Relaxed structures: Mo0.25W0.75Se2 on SnSe

In the stack, the two sheets are strained by up to about 3% to share a cell.

The stack (Mo6Se72Sn24W18), relaxed in r2SCAN+rVV10:
120
Lattice="13.3418 0 0 -3.9011 16.9484 0 0 0 23.6329" pbc="T T F"
Sn 2.468 2.161 7.009
Sn 6.915 2.156 7.02
Sn 11.353 2.159 7.02
Sn 2.613 6.395 7
Sn 7.052 6.397 7.013
Sn 11.49 6.393 7.002
Sn -1.707 10.63 7.02
Sn 2.731 10.633 7.019
Sn 7.188 10.636 7.009
Sn -1.569 14.871 7.013
Sn 2.869 14.868 7.002
Sn 7.332 14.869 7.001
Se -0.047 4.201 7.175
Se 4.415 4.194 7.221
Se 8.849 4.196 7.22
Se 0.094 8.425 7.229
Se 4.541 8.444 7.248
Se 8.986 8.438 7.229
Se 0.228 12.671 7.22
Se 4.673 12.675 7.177
Se 9.135 12.668 7.223
Se 0.365 16.913 7.23
Se 4.815 16.899 7.226
Se 9.261 16.918 7.248
Se 2.123 2.099 9.689
Se 6.581 2.062 9.705
Se 11.004 2.085 9.707
Se 2.289 6.308 9.673
Se 6.712 6.326 9.697
Se 11.135 6.306 9.683
Se -2.041 10.536 9.705
Se 2.381 10.559 9.706
Se 6.844 10.574 9.688
Se -1.91 14.8 9.696
Se 2.514 14.78 9.684
Se 7.01 14.781 9.674
Sn 0.181 0.039 9.925
Sn 4.611 0.034 9.91
Sn 9.067 0.017 9.903
Sn 0.304 4.288 9.853
Sn 4.773 4.279 9.903
Sn 9.186 4.273 9.908
Sn 0.446 8.491 9.906
Sn 4.902 8.513 9.925
Sn 9.331 8.507 9.91
Sn 0.564 12.747 9.908
Sn 5.024 12.762 9.856
Sn 9.495 12.754 9.906
Se 1.948 1.102 13.298
Se 5.284 1.114 13.299
Se 8.622 1.121 13.3
Se 11.956 1.109 13.299
Se 0.192 3.926 13.329
Se 3.509 3.93 13.301
Se 6.858 3.939 13.288
Se 10.209 3.933 13.304
Se 1.752 6.761 13.301
Se 5.091 6.756 13.29
Se 8.437 6.757 13.286
Se 11.777 6.762 13.295
Se 0.001 9.597 13.3
Se 3.336 9.583 13.303
Se 6.669 9.577 13.298
Se 10.006 9.588 13.303
Se -1.767 12.414 13.285
Se 1.587 12.407 13.305
Se 4.912 12.4 13.325
Se 8.228 12.403 13.301
Se -0.182 15.23 13.29
Se 3.156 15.236 13.296
Se 6.475 15.234 13.305
Se 9.811 15.231 13.29
Mo 0.301 0.169 14.967
W 3.638 0.177 14.961
Mo 6.977 0.178 14.965
W 10.307 0.185 14.968
W 1.883 2.987 14.98
W 5.204 3.004 14.962
W 8.552 3.007 14.965
W 11.878 2.99 14.981
W 0.111 5.833 14.976
Mo 3.446 5.822 14.966
W 6.784 5.832 14.957
Mo 10.127 5.827 14.963
W -1.64 8.65 14.964
W 5.026 8.641 14.967
W 8.353 8.642 14.962
W 1.679 8.651 14.968
Mo -0.075 11.483 14.965
W 3.262 11.474 14.982
Mo 6.599 11.464 14.981
W 9.928 11.487 14.963
W -1.842 14.298 14.958
W 1.512 14.299 14.964
W 4.827 14.298 14.976
W 8.172 14.293 14.966
Se 1.952 1.095 16.638
Se 5.283 1.114 16.629
Se 8.62 1.117 16.632
Se 11.955 1.102 16.643
Se 0.191 3.932 16.644
Se 3.526 3.935 16.638
Se 6.857 3.94 16.627
Se 10.193 3.94 16.637
Se 1.762 6.763 16.636
Se 5.098 6.754 16.63
Se 8.433 6.757 16.627
Se 11.766 6.765 16.638
Se -0.002 9.591 16.633
Se 3.336 9.575 16.639
Se 6.673 9.57 16.639
Se 10.006 9.586 16.626
Se -1.766 12.415 16.63
Se 1.571 12.413 16.638
Se 4.909 12.408 16.647
Se 8.246 12.409 16.639
Se -0.186 15.231 16.624
Se 3.146 15.24 16.639
Se 6.484 15.236 16.633
Se 9.819 15.229 16.631
